Relaxed structures from a DFT study of interstitial N inside the layer in free-standing monolayer 2H-MoSe2

They can include metastable forms and reference structures, such as a clean host or a free molecule. Learned potentials proposed many of the starting structures, and made any amorphous part.

A slab (Mo36NSe72, charge -1), relaxed in r2SCAN+rVV10:
109
Lattice="19.822 0 0 -9.911 17.1663 0 0 0 19" pbc="T T F"
Se 9.917 1.896 7.447
Se 8.286 4.775 7.445
Se 6.627 7.649 7.445
Se 4.95 10.5 7.447
Se 3.326 1.923 7.537
Se 6.631 1.894 7.461
Se 13.208 1.897 7.454
Se 16.518 1.891 7.514
Se 1.677 4.779 7.537
Se 4.981 4.782 7.455
Se 11.588 4.774 7.46
Se 14.894 4.767 7.498
Se -3.288 7.599 7.523
Se -0.009 7.587 7.527
Se 9.939 7.645 7.46
Se 13.24 7.636 7.491
Se 3.305 7.655 7.461
Se -4.956 10.489 7.513
Se -1.668 10.467 7.507
Se 1.627 10.475 7.477
Se 8.277 10.508 7.459
Se 11.581 10.508 7.491
Se -3.331 13.349 7.507
Se -0.03 13.334 7.477
Se 3.276 13.337 7.454
Se 6.596 13.35 7.453
Se -6.625 13.38 7.523
Se 9.924 13.375 7.498
Se -4.996 16.225 7.527
Se -1.677 16.198 7.477
Se 1.626 16.195 7.454
Se 4.924 16.193 7.454
Se 8.246 16.219 7.514
Se 0.095 1.961 7.612
Se -1.629 4.69 7.572
Se -8.315 16.27 7.572
Mo 6.609 0.003 9.146
Mo 14.823 2.849 9.139
Mo 5.029 2.88 9.129
Mo 8.284 2.863 9.105
Mo 11.56 2.854 9.107
Mo 6.641 5.741 9.1
Mo 9.93 5.728 9.107
Mo 13.224 5.72 9.137
Mo 3.357 5.775 9.129
Mo 1.656 8.582 9.146
Mo 4.97 8.603 9.105
Mo 8.275 8.596 9.107
Mo 11.576 8.59 9.136
Mo -0.01 11.436 9.144
Mo 3.292 11.437 9.114
Mo 6.601 11.444 9.107
Mo 9.914 11.452 9.137
Mo -1.664 14.299 9.144
Mo 1.63 14.292 9.118
Mo 4.926 14.287 9.111
Mo 8.228 14.272 9.139
Mo 3.274 17.149 9.111
Mo 6.541 17.127 9.148
Mo -0.012 17.159 9.115
Mo 3.302 0.033 9.219
Mo 19.695 0.046 9.232
Mo 18.147 2.727 9.231
Mo 0.029 5.703 9.219
Mo 16.529 5.699 9.187
Mo -4.944 8.576 9.167
Mo -1.65 8.568 9.177
Mo -3.308 11.441 9.166
Mo -6.608 11.457 9.167
Mo -4.967 14.313 9.177
Mo 11.548 14.325 9.187
Mo 1.809 2.951 9.274
N -0.625 1.546 10.455
Se 6.664 1.92 10.788
Se 9.918 1.905 10.767
Se 13.178 1.887 10.779
Se 16.396 1.85 10.834
Se 14.853 4.749 10.81
Se 5.019 4.804 10.776
Se 8.283 4.777 10.758
Se 11.562 4.761 10.773
Se -3.298 7.61 10.837
Se 0.014 7.638 10.837
Se 6.628 7.645 10.758
Se 9.915 7.631 10.772
Se 13.212 7.622 10.803
Se 3.343 7.671 10.788
Se -4.958 10.488 10.822
Se -1.65 10.489 10.818
Se 1.655 10.492 10.792
Se 4.957 10.496 10.767
Se 8.253 10.492 10.773
Se 11.555 10.491 10.803
Se -0.006 13.348 10.794
Se 3.283 13.337 10.772
Se 6.572 13.329 10.778
Se 9.888 13.348 10.81
Se -6.621 13.365 10.837
Se -3.304 13.353 10.818
Se 8.149 16.133 10.834
Se -4.941 16.219 10.837
Se -1.648 16.213 10.792
Se 1.63 16.2 10.772
Se 4.893 16.176 10.785
Se 3.464 1.942 10.853
Se -1.632 4.68 10.854
Se 1.762 4.889 10.852
Se -8.325 16.273 10.854
Se 0.623 2.267 11.555

A slab (Mo36NSe72, charge -1), relaxed in HSE06:
109
Lattice="19.6876 0 0 -9.8438 17.05 0 0 0 19" pbc="T T F"
Se 6.572 1.889 7.847
Se 9.835 1.889 7.847
Se 0.128 1.969 7.794
Se 16.279 1.969 7.794
Se -1.64 4.755 7.825
Se -3.28 7.587 7.85
Se -0.001 7.587 7.85
Se 3.282 7.589 7.846
Se 13.125 7.589 7.847
Se -4.917 10.423 7.849
Se -1.64 10.424 7.848
Se 1.636 10.423 7.849
Se 4.913 10.415 7.847
Se 11.494 10.415 7.847
Se -3.278 13.26 7.848
Se -0.003 13.26 7.848
Se 8.204 15.954 7.793
Se -8.188 16.094 7.826
Se -1.64 16.098 7.849
Se 4.907 16.094 7.826
Se 3.31 1.891 7.853
Se 13.097 1.891 7.853
Se 4.927 4.739 7.852
Se 8.204 4.736 7.851
Se 11.48 4.739 7.852
Se 1.652 4.763 7.853
Se 14.755 4.764 7.853
Se 6.563 7.578 7.851
Se 9.844 7.578 7.851
Se 8.204 10.415 7.852
Se 6.545 13.239 7.853
Se 9.862 13.239 7.853
Se -6.554 13.258 7.85
Se 3.273 13.258 7.85
Se -4.915 16.098 7.851
Se 1.634 16.098 7.85
N 18.047 0.949 9.5
Mo 4.945 2.839 9.5
Mo 8.204 2.839 9.5
Mo 11.462 2.839 9.5
Mo -1.64 2.887 9.499
Mo 1.702 2.878 9.5
Mo 14.705 2.878 9.5
Mo -3.269 5.697 9.499
Mo -0.012 5.697 9.499
Mo 3.291 5.705 9.5
Mo 6.565 5.685 9.5
Mo 9.842 5.685 9.5
Mo 13.116 5.705 9.5
Mo -4.922 8.533 9.5
Mo -1.64 8.536 9.5
Mo 1.641 8.532 9.5
Mo 4.92 8.527 9.5
Mo 8.204 8.522 9.5
Mo 11.487 8.527 9.5
Mo 6.549 11.349 9.5
Mo 9.858 11.349 9.5
Mo -6.556 11.363 9.5
Mo -3.278 11.369 9.5
Mo -0.003 11.369 9.5
Mo 3.276 11.363 9.5
Mo 8.204 14.138 9.5
Mo -8.185 14.213 9.5
Mo -4.913 14.204 9.5
Mo -1.64 14.205 9.5
Mo 1.632 14.204 9.5
Mo 4.905 14.213 9.5
Mo -9.806 17.029 9.5
Mo -6.558 17.034 9.5
Mo -3.275 17.047 9.5
Mo -0.006 17.047 9.5
Mo 3.277 17.034 9.5
Mo 6.526 17.029 9.5
Se 3.31 1.891 11.147
Se 13.097 1.891 11.147
Se 4.926 4.739 11.148
Se 8.203 4.736 11.149
Se 11.481 4.739 11.148
Se 1.651 4.763 11.146
Se 14.756 4.764 11.146
Se -3.28 7.587 11.149
Se -0.001 7.587 11.149
Se 6.563 7.578 11.149
Se 9.844 7.578 11.149
Se 8.203 10.415 11.148
Se 6.545 13.239 11.147
Se 9.862 13.239 11.147
Se -6.554 13.258 11.15
Se 3.273 13.258 11.15
Se -4.915 16.098 11.15
Se 1.634 16.098 11.149
Se 6.572 1.89 11.153
Se 9.835 1.89 11.153
Se 0.128 1.969 11.205
Se 16.279 1.97 11.205
Se -1.64 4.755 11.174
Se 3.281 7.589 11.153
Se 13.126 7.589 11.153
Se -4.917 10.422 11.151
Se -1.64 10.424 11.152
Se 1.636 10.422 11.151
Se 4.913 10.415 11.153
Se 11.494 10.415 11.153
Se -3.278 13.26 11.152
Se -0.003 13.26 11.152
Se 8.204 15.955 11.207
Se -8.188 16.094 11.174
Se -1.64 16.098 11.151
Se 4.907 16.094 11.174

A slab (Mo36NSe72, charge -1), relaxed in HSE06:
109
Lattice="19.6876 0 0 -9.8438 17.05 0 0 0 19" pbc="T T F"
Se 3.302 1.91 7.55
Se 6.584 1.88 7.471
Se 9.848 1.882 7.455
Se 13.117 1.883 7.463
Se 16.404 1.878 7.527
Se 1.665 4.746 7.549
Se 4.945 4.749 7.466
Se 8.228 4.741 7.453
Se 11.508 4.74 7.468
Se 14.792 4.734 7.509
Se -3.267 7.544 7.535
Se -0.012 7.53 7.54
Se 3.28 7.604 7.47
Se 6.58 7.596 7.453
Se 9.87 7.593 7.468
Se 13.149 7.583 7.5
Se -4.925 10.417 7.523
Se -1.66 10.393 7.518
Se 1.612 10.402 7.487
Se 4.914 10.429 7.455
Se 8.219 10.437 7.468
Se 11.501 10.437 7.5
Se -0.033 13.242 7.487
Se 3.251 13.246 7.463
Se -6.584 13.29 7.535
Se -3.313 13.258 7.519
Se 6.549 13.259 7.463
Se 9.856 13.284 7.509
Se -4.969 16.116 7.54
Se -1.67 16.087 7.487
Se 1.612 16.084 7.463
Se 4.887 16.083 7.463
Se 8.188 16.109 7.527
Se 0.091 1.947 7.632
Se -1.618 4.651 7.588
Se -8.265 16.164 7.588
Mo 6.562 0.003 9.149
Mo 8.227 2.843 9.107
Mo 11.479 2.834 9.109
Mo 14.721 2.829 9.142
Mo 4.996 2.859 9.132
Mo 3.333 5.738 9.132
Mo 6.595 5.702 9.101
Mo 9.861 5.689 9.108
Mo 13.132 5.68 9.139
Mo 1.643 8.523 9.149
Mo 4.935 8.545 9.106
Mo 8.217 8.537 9.108
Mo 11.495 8.531 9.137
Mo -0.013 11.357 9.147
Mo 3.267 11.358 9.116
Mo 6.553 11.366 9.108
Mo 9.845 11.374 9.139
Mo -1.656 14.202 9.147
Mo 1.616 14.194 9.12
Mo 4.889 14.189 9.113
Mo 8.17 14.174 9.141
Mo -0.014 17.042 9.116
Mo 3.248 17.031 9.113
Mo 3.277 0.035 9.227
Mo 19.557 0.044 9.242
Mo 18.019 2.706 9.241
Mo 0.028 5.662 9.226
Mo 16.414 5.657 9.192
Mo -4.914 8.516 9.17
Mo -1.642 8.508 9.181
Mo -6.566 11.378 9.17
Mo -3.289 11.362 9.169
Mo -4.937 14.215 9.182
Mo 11.466 14.227 9.193
Mo 6.491 17.008 9.152
Mo 1.801 2.934 9.281
N -0.624 1.534 10.463
Se 16.278 1.833 10.831
Se 6.619 1.907 10.784
Se 9.849 1.891 10.762
Se 13.085 1.873 10.773
Se 8.226 4.745 10.752
Se 11.481 4.727 10.767
Se 14.748 4.715 10.806
Se 4.985 4.772 10.771
Se 1.754 4.86 10.85
Se -3.279 7.557 10.833
Se 0.012 7.586 10.834
Se 3.321 7.62 10.784
Se 6.581 7.593 10.752
Se 9.845 7.578 10.766
Se 13.119 7.569 10.798
Se -4.928 10.416 10.817
Se -1.642 10.417 10.814
Se 1.642 10.42 10.787
Se 4.922 10.425 10.761
Se 8.194 10.42 10.767
Se 11.474 10.418 10.798
Se 3.258 13.246 10.766
Se 6.524 13.237 10.773
Se -6.579 13.273 10.834
Se -3.284 13.261 10.815
Se -0.008 13.256 10.789
Se 9.817 13.255 10.806
Se 8.086 16.022 10.831
Se -4.909 16.109 10.835
Se -1.639 16.103 10.787
Se 1.616 16.089 10.767
Se 4.855 16.064 10.781
Se 3.445 1.931 10.85
Se -1.626 4.648 10.854
Se -8.272 16.16 10.855
Se 0.625 2.255 11.547

A slab (Mo36NSe72, charge -2, net moment 1 μB), relaxed in r2SCAN+rVV10:
109
Lattice="19.822 0 0 -9.911 17.1663 0 0 0 19" pbc="T T F"
Se 3.333 1.904 7.843
Se 6.616 1.903 7.84
Se 9.903 1.902 7.838
Se 13.187 1.902 7.849
Se 0.129 1.985 7.783
Se 16.383 1.985 7.775
Se -1.652 4.782 7.818
Se 1.661 4.794 7.848
Se 4.961 4.77 7.843
Se 8.259 4.768 7.844
Se 11.558 4.771 7.843
Se 14.857 4.795 7.849
Se -3.303 7.637 7.844
Se -0.002 7.634 7.844
Se 3.304 7.639 7.842
Se 6.606 7.63 7.843
Se 9.911 7.628 7.843
Se 13.215 7.639 7.838
Se -4.952 10.492 7.841
Se -1.652 10.493 7.843
Se 1.648 10.493 7.843
Se 4.947 10.486 7.841
Se 8.26 10.485 7.842
Se 11.571 10.485 7.839
Se -6.602 13.35 7.842
Se -0.003 13.35 7.843
Se 6.589 13.331 7.847
Se 9.929 13.327 7.842
Se -3.303 13.351 7.84
Se 3.298 13.35 7.843
Se 8.257 16.061 7.781
Se -8.25 16.207 7.82
Se -4.952 16.209 7.843
Se -1.651 16.209 7.841
Se 1.645 16.208 7.843
Se 4.944 16.206 7.817
Mo 9.905 -0.001 9.498
N 18.166 0.956 9.5
Mo -1.661 2.898 9.5
Mo 1.719 2.893 9.499
Mo 4.976 2.859 9.498
Mo 8.262 2.857 9.497
Mo 11.537 2.862 9.498
Mo 14.809 2.895 9.5
Mo -3.285 5.731 9.5
Mo -0.016 5.732 9.5
Mo 3.317 5.739 9.499
Mo 6.608 5.724 9.497
Mo 9.911 5.722 9.497
Mo 13.201 5.744 9.498
Mo -4.959 8.589 9.498
Mo -1.651 8.589 9.499
Mo 1.649 8.588 9.499
Mo 4.954 8.584 9.498
Mo 8.257 8.581 9.497
Mo 11.567 8.582 9.497
Mo -6.601 11.441 9.497
Mo -3.305 11.448 9.497
Mo 0 11.444 9.498
Mo 3.298 11.444 9.499
Mo 6.599 11.424 9.498
Mo 9.923 11.427 9.497
Mo 8.265 14.232 9.498
Mo -8.249 14.31 9.497
Mo -4.95 14.302 9.497
Mo -1.656 14.304 9.497
Mo 1.647 14.301 9.499
Mo 4.938 14.315 9.499
Mo -9.881 17.148 9.499
Mo 3.305 17.145 9.499
Mo -6.607 17.155 9.498
Mo -3.298 17.161 9.497
Mo 6.572 17.155 9.5
Se 13.186 1.902 11.149
Se 14.856 4.796 11.15
Se 6.59 13.331 11.149
Se 3.334 1.903 11.154
Se 6.616 1.902 11.155
Se 9.902 1.902 11.158
Se 0.13 1.984 11.216
Se 16.382 1.985 11.225
Se -1.652 4.782 11.182
Se 1.662 4.794 11.151
Se 4.962 4.77 11.153
Se 8.26 4.768 11.151
Se 11.557 4.772 11.153
Se -3.304 7.638 11.154
Se -0.002 7.636 11.154
Se 3.304 7.639 11.155
Se 6.607 7.63 11.152
Se 9.911 7.629 11.151
Se 13.214 7.64 11.157
Se -4.952 10.493 11.153
Se -1.653 10.494 11.153
Se 1.648 10.493 11.154
Se 4.947 10.486 11.155
Se 8.261 10.484 11.152
Se 11.571 10.485 11.155
Se -6.602 13.349 11.152
Se 3.297 13.35 11.154
Se 9.93 13.326 11.152
Se -3.304 13.351 11.154
Se -0.004 13.35 11.153
Se 8.258 16.059 11.216
Se -8.249 16.206 11.176
Se -4.952 16.208 11.152
Se -1.652 16.208 11.154
Se 1.644 16.208 11.154
Se 4.944 16.205 11.182

A slab (Mo36NSe72, charge -2, net moment 3 μB), relaxed in r2SCAN+rVV10:
109
Lattice="19.822 0 0 -9.911 17.1663 0 0 0 19" pbc="T T F"
Se 3.329 1.899 7.849
Se 6.613 1.904 7.845
Se 9.905 1.904 7.845
Se 13.189 1.899 7.849
Se 0.096 1.961 7.813
Se 16.422 1.961 7.814
Se -1.652 4.794 7.801
Se 1.658 4.792 7.849
Se 4.961 4.77 7.84
Se 8.259 4.768 7.847
Se 11.556 4.77 7.84
Se 14.859 4.792 7.849
Se -3.305 7.637 7.848
Se 0.001 7.637 7.848
Se 3.305 7.634 7.845
Se 6.608 7.628 7.848
Se 9.91 7.628 7.848
Se 13.213 7.634 7.845
Se -4.953 10.491 7.841
Se -1.652 10.493 7.845
Se 1.649 10.491 7.841
Se 4.951 10.485 7.845
Se 8.259 10.483 7.84
Se 11.567 10.485 7.845
Se -6.601 13.345 7.847
Se -3.301 13.349 7.845
Se -0.003 13.349 7.845
Se 3.297 13.345 7.848
Se 6.589 13.332 7.849
Se 9.929 13.331 7.849
Se 8.259 16.101 7.813
Se -8.236 16.197 7.801
Se -4.948 16.208 7.847
Se -1.652 16.208 7.841
Se 1.643 16.208 7.847
Se 4.932 16.197 7.801
N 18.17 0.952 9.5
Mo 1.709 2.893 9.5
Mo 4.973 2.871 9.5
Mo 8.259 2.858 9.5
Mo 11.545 2.871 9.5
Mo 14.808 2.893 9.5
Mo -1.652 2.959 9.5
Mo -3.277 5.723 9.5
Mo -0.027 5.724 9.5
Mo 3.322 5.73 9.5
Mo 6.603 5.718 9.5
Mo 9.915 5.718 9.5
Mo 13.196 5.73 9.5
Mo -4.957 8.594 9.5
Mo -1.652 8.589 9.5
Mo 1.653 8.594 9.5
Mo 4.954 8.583 9.5
Mo 8.259 8.587 9.5
Mo 11.564 8.583 9.5
Mo -6.598 11.435 9.5
Mo -3.309 11.44 9.5
Mo 0.004 11.44 9.5
Mo 3.294 11.435 9.5
Mo 6.608 11.422 9.5
Mo 9.91 11.422 9.5
Mo 8.259 14.238 9.5
Mo -8.244 14.325 9.5
Mo -4.95 14.301 9.5
Mo -1.652 14.309 9.5
Mo 1.645 14.301 9.5
Mo 4.94 14.325 9.5
Mo -9.825 17.115 9.5
Mo -6.618 17.14 9.5
Mo 3.314 17.14 9.5
Mo 6.521 17.115 9.5
Mo -3.293 17.16 9.5
Mo -0.012 17.16 9.5
Se 3.329 1.899 11.151
Se 6.613 1.904 11.155
Se 9.905 1.904 11.155
Se 13.189 1.899 11.151
Se 0.096 1.961 11.187
Se 16.422 1.961 11.187
Se -1.652 4.794 11.199
Se 1.659 4.792 11.151
Se 4.961 4.77 11.159
Se 8.259 4.768 11.152
Se 11.556 4.77 11.16
Se 14.859 4.792 11.151
Se -3.305 7.637 11.152
Se 0.001 7.637 11.152
Se 3.305 7.634 11.155
Se 6.608 7.628 11.152
Se 9.91 7.628 11.152
Se 13.213 7.634 11.155
Se -4.953 10.491 11.158
Se -1.652 10.493 11.155
Se 1.649 10.491 11.159
Se 4.951 10.485 11.155
Se 8.259 10.482 11.159
Se 11.567 10.485 11.155
Se -6.601 13.345 11.152
Se -3.302 13.349 11.154
Se -0.003 13.349 11.155
Se 3.296 13.345 11.152
Se 6.589 13.331 11.151
Se 9.929 13.331 11.151
Se 8.259 16.101 11.187
Se -8.236 16.197 11.199
Se -4.948 16.208 11.152
Se -1.652 16.208 11.158
Se 1.643 16.208 11.153
Se 4.932 16.197 11.199

A slab (Mo36NSe72, charge -2, net moment 1 μB), relaxed in r2SCAN+rVV10:
109
Lattice="19.822 0 0 -9.911 17.1663 0 0 0 19" pbc="T T F"
Se 6.617 1.902 7.842
Se 9.903 1.902 7.844
Se 13.185 1.903 7.846
Se 0.137 1.986 7.775
Se 16.388 1.985 7.785
Se -1.651 4.782 7.819
Se 4.962 4.772 7.846
Se 8.26 4.769 7.848
Se 11.558 4.77 7.846
Se 14.858 4.794 7.85
Se -3.301 7.636 7.845
Se 0.001 7.638 7.845
Se 3.304 7.64 7.841
Se 6.608 7.629 7.848
Se 9.913 7.63 7.847
Se 13.215 7.64 7.844
Se -4.951 10.493 7.846
Se -1.651 10.494 7.846
Se 1.649 10.493 7.845
Se 4.947 10.485 7.843
Se 8.259 10.485 7.847
Se 11.572 10.486 7.845
Se 3.298 13.35 7.846
Se 6.589 13.327 7.846
Se -6.6 13.35 7.846
Se -3.299 13.35 7.846
Se 0 13.351 7.844
Se 8.262 16.06 7.784
Se -8.246 16.206 7.819
Se -4.947 16.208 7.846
Se -1.652 16.208 7.845
Se 1.648 16.208 7.846
Se 4.946 16.207 7.823
Se 3.333 1.902 7.851
Se 1.663 4.796 7.85
Se 9.929 13.331 7.851
Mo 6.615 -0.001 9.502
N 18.175 0.956 9.499
Mo -1.642 2.898 9.5
Mo 1.711 2.895 9.501
Mo 4.983 2.862 9.501
Mo 8.257 2.857 9.501
Mo 11.543 2.859 9.501
Mo 14.8 2.893 9.501
Mo -3.286 5.732 9.5
Mo -0.018 5.732 9.5
Mo 3.318 5.745 9.501
Mo 6.608 5.722 9.501
Mo 9.911 5.725 9.501
Mo 13.203 5.74 9.501
Mo -4.951 8.589 9.501
Mo -1.652 8.589 9.501
Mo 1.655 8.589 9.501
Mo 4.951 8.583 9.501
Mo 8.262 8.582 9.502
Mo 11.565 8.584 9.502
Mo -6.6 11.444 9.502
Mo -3.302 11.444 9.501
Mo 0.001 11.449 9.501
Mo 3.297 11.441 9.501
Mo 6.596 11.427 9.501
Mo 9.92 11.424 9.502
Mo 8.253 14.232 9.502
Mo -8.24 14.315 9.502
Mo -4.95 14.301 9.502
Mo -1.647 14.304 9.501
Mo 1.646 14.302 9.501
Mo 4.945 14.31 9.501
Mo -6.607 17.145 9.501
Mo 6.578 17.148 9.5
Mo -9.874 17.156 9.501
Mo -0.005 17.161 9.501
Mo 3.303 17.155 9.501
Se 3.333 1.903 11.151
Se 6.616 1.902 11.161
Se 9.903 1.902 11.159
Se 13.185 1.903 11.156
Se 0.136 1.986 11.225
Se 16.388 1.985 11.217
Se -1.651 4.782 11.182
Se 1.662 4.796 11.151
Se 4.961 4.772 11.156
Se 8.26 4.769 11.155
Se 11.559 4.77 11.156
Se 14.858 4.794 11.152
Se -3.301 7.635 11.156
Se 0.001 7.638 11.156
Se 3.303 7.64 11.161
Se 6.608 7.629 11.155
Se 9.913 7.63 11.156
Se 13.216 7.639 11.159
Se -4.95 10.493 11.157
Se -1.65 10.494 11.156
Se 1.649 10.493 11.157
Se 4.947 10.485 11.159
Se 8.258 10.485 11.157
Se 11.572 10.486 11.159
Se 3.298 13.35 11.156
Se 6.589 13.327 11.157
Se 9.929 13.331 11.153
Se -6.6 13.35 11.157
Se -3.299 13.35 11.157
Se 0 13.351 11.158
Se 8.262 16.061 11.218
Se -8.247 16.206 11.183
Se -4.947 16.208 11.157
Se -1.651 16.208 11.158
Se 1.648 16.208 11.156
Se 4.946 16.207 11.179

A slab (Mo36NSe72, charge -2, net moment 1 μB), relaxed in r2SCAN+rVV10:
109
Lattice="19.822 0 0 -9.911 17.1663 0 0 0 19" pbc="T T F"
Se 3.331 1.903 7.848
Se 6.616 1.902 7.843
Se 9.903 1.902 7.843
Se 0.131 1.981 7.784
Se 16.385 1.982 7.782
Se -1.652 4.78 7.822
Se 1.664 4.796 7.846
Se 4.96 4.772 7.845
Se 8.26 4.767 7.846
Se 11.559 4.772 7.845
Se 14.855 4.796 7.846
Se -3.302 7.635 7.846
Se -0.002 7.634 7.846
Se 3.304 7.639 7.843
Se 6.608 7.63 7.847
Se 9.911 7.629 7.847
Se 13.215 7.639 7.842
Se -4.952 10.492 7.844
Se -1.652 10.491 7.844
Se 1.648 10.492 7.844
Se 4.946 10.485 7.841
Se 8.26 10.484 7.845
Se 11.572 10.485 7.84
Se -6.6 13.347 7.844
Se -3.301 13.349 7.844
Se -0.003 13.348 7.845
Se 3.296 13.347 7.845
Se 9.93 13.328 7.849
Se 8.259 16.055 7.775
Se -8.247 16.206 7.819
Se -4.951 16.207 7.845
Se -1.651 16.207 7.844
Se 1.647 16.207 7.845
Se 4.943 16.206 7.817
Se 13.188 1.902 7.85
Se 6.588 13.33 7.85
N 18.169 0.949 9.5
Mo -1.655 2.896 9.5
Mo 1.714 2.901 9.501
Mo 4.976 2.863 9.5
Mo 8.26 2.858 9.5
Mo 11.54 2.864 9.501
Mo 14.807 2.902 9.501
Mo -3.293 5.729 9.501
Mo -0.009 5.729 9.501
Mo 3.313 5.739 9.501
Mo 6.61 5.722 9.5
Mo 9.909 5.721 9.5
Mo 13.205 5.741 9.501
Mo -4.955 8.591 9.501
Mo -1.652 8.589 9.501
Mo 1.65 8.591 9.501
Mo 4.954 8.587 9.5
Mo 8.259 8.583 9.5
Mo 11.565 8.586 9.5
Mo -6.603 11.438 9.5
Mo -3.301 11.442 9.5
Mo -0.003 11.44 9.5
Mo 3.3 11.439 9.5
Mo 6.596 11.42 9.5
Mo 9.924 11.421 9.5
Mo 8.261 14.237 9.5
Mo -8.242 14.315 9.5
Mo -4.95 14.302 9.5
Mo -1.653 14.305 9.5
Mo 1.646 14.302 9.5
Mo 4.936 14.318 9.5
Mo -9.884 17.139 9.5
Mo -6.606 17.148 9.5
Mo 3.304 17.144 9.5
Mo 6.579 17.142 9.5
Mo -3.3 17.16 9.5
Mo -0.004 17.161 9.5
Se 6.588 13.33 11.15
Se 3.331 1.903 11.152
Se 6.616 1.902 11.157
Se 9.903 1.901 11.158
Se 13.188 1.902 11.151
Se 0.131 1.98 11.216
Se 16.385 1.982 11.219
Se -1.652 4.78 11.179
Se 1.664 4.795 11.156
Se 4.96 4.772 11.156
Se 8.26 4.767 11.155
Se 11.559 4.772 11.156
Se 14.855 4.796 11.155
Se -3.303 7.636 11.156
Se -0.002 7.635 11.155
Se 3.304 7.639 11.158
Se 6.608 7.63 11.154
Se 9.911 7.629 11.154
Se 13.215 7.639 11.159
Se -4.952 10.493 11.157
Se -1.652 10.491 11.157
Se 1.648 10.493 11.157
Se 4.947 10.486 11.16
Se 8.26 10.484 11.155
Se 11.572 10.485 11.16
Se -6.6 13.347 11.155
Se -3.301 13.349 11.156
Se -0.003 13.349 11.155
Se 3.296 13.347 11.155
Se 9.93 13.328 11.151
Se 8.259 16.056 11.225
Se -8.247 16.206 11.181
Se -4.951 16.207 11.155
Se -1.652 16.207 11.156
Se 1.647 16.207 11.156
Se 4.944 16.205 11.183

A slab (Mo36NSe72, net moment 1 μB), relaxed in r2SCAN+rVV10:
109
Lattice="19.822 0 0 -9.911 17.1663 0 0 0 19" pbc="T T F"
Se 8.303 16.237 7.158
Se 3.286 1.896 8.343
Se 6.603 1.905 8.333
Se 9.92 1.907 8.337
Se 1.641 4.749 8.341
Se 4.952 4.765 8.333
Se 8.262 4.769 8.334
Se 11.569 4.765 8.343
Se -3.305 7.62 8.345
Se -0.001 7.621 8.339
Se 3.307 7.63 8.335
Se 6.612 7.637 8.337
Se 9.912 7.636 8.343
Se 13.213 7.628 8.345
Se -4.964 10.493 8.345
Se -1.652 10.49 8.337
Se 1.661 10.496 8.338
Se 4.975 10.512 8.348
Se -3.311 13.354 8.339
Se 0.01 13.356 8.338
Se -4.977 16.212 8.342
Se -1.65 16.214 8.335
Se 1.68 16.218 8.348
Se 16.542 1.836 8.396
Se -0.035 1.857 8.372
Se 13.235 1.9 8.355
Se -1.657 4.742 8.355
Se 14.876 4.744 8.356
Se 8.264 10.511 8.355
Se 11.547 10.51 8.356
Se -6.632 13.36 8.355
Se 3.332 13.367 8.354
Se 6.656 13.416 8.388
Se 9.862 13.406 8.396
Se -8.319 16.206 8.372
Se 5.036 16.221 8.389
N 8.221 16.191 8.994
Mo 6.602 -0.001 9.99
Mo 9.917 0 9.993
Mo 13.238 0.002 10.018
Mo 1.641 2.845 10.008
Mo 14.875 2.844 10.028
Mo 18.167 2.845 10.031
Mo 4.95 2.857 9.991
Mo 8.259 2.86 9.99
Mo 11.568 2.857 10.002
Mo -3.301 5.714 10.008
Mo -0.002 5.713 10
Mo 3.301 5.717 9.99
Mo 6.607 5.722 9.989
Mo 9.912 5.722 9.995
Mo 13.218 5.717 10.002
Mo -4.956 8.582 9.999
Mo -1.651 8.581 9.995
Mo 1.654 8.582 9.991
Mo 4.959 8.588 9.993
Mo 8.259 8.589 10.002
Mo 11.561 8.588 10.002
Mo -3.304 11.445 9.995
Mo 0.004 11.445 9.992
Mo 13.209 11.45 10.008
Mo 3.312 11.451 10
Mo 6.621 11.462 10.018
Mo 9.901 11.459 10.027
Mo -4.964 14.307 10
Mo -1.651 14.307 9.991
Mo 1.663 14.308 10.001
Mo 4.972 14.314 10.035
Mo 11.548 14.31 10.031
Mo -6.626 17.164 10.008
Mo 8.262 14.384 10.098
Mo 6.677 17.128 10.099
Mo 9.831 17.119 10.057
Se 6.606 1.906 11.646
Se 4.954 4.767 11.646
Se 8.257 4.767 11.647
Se 0.003 7.629 11.649
Se 3.305 7.627 11.646
Se -1.649 10.491 11.649
Se 1.654 10.489 11.649
Se -3.302 13.354 11.65
Se 0.001 13.353 11.649
Se -1.653 16.214 11.646
Se 0.003 1.894 11.679
Se 3.303 1.906 11.658
Se 9.908 1.906 11.651
Se 13.211 1.906 11.674
Se 16.52 1.909 11.707
Se -1.648 4.771 11.67
Se 1.653 4.763 11.653
Se 11.561 4.768 11.655
Se 14.867 4.769 11.667
Se -3.301 7.631 11.656
Se 6.605 7.627 11.65
Se 9.91 7.628 11.655
Se 13.215 7.629 11.656
Se -4.953 10.491 11.656
Se 4.958 10.491 11.657
Se 8.257 10.487 11.674
Se 11.564 10.49 11.667
Se 3.301 13.349 11.669
Se 6.609 13.349 11.701
Se -6.603 13.353 11.67
Se 9.913 13.351 11.706
Se -8.269 16.221 11.679
Se -4.959 16.215 11.653
Se 1.654 16.214 11.657
Se 4.954 16.214 11.701
Se 8.268 16.217 11.842
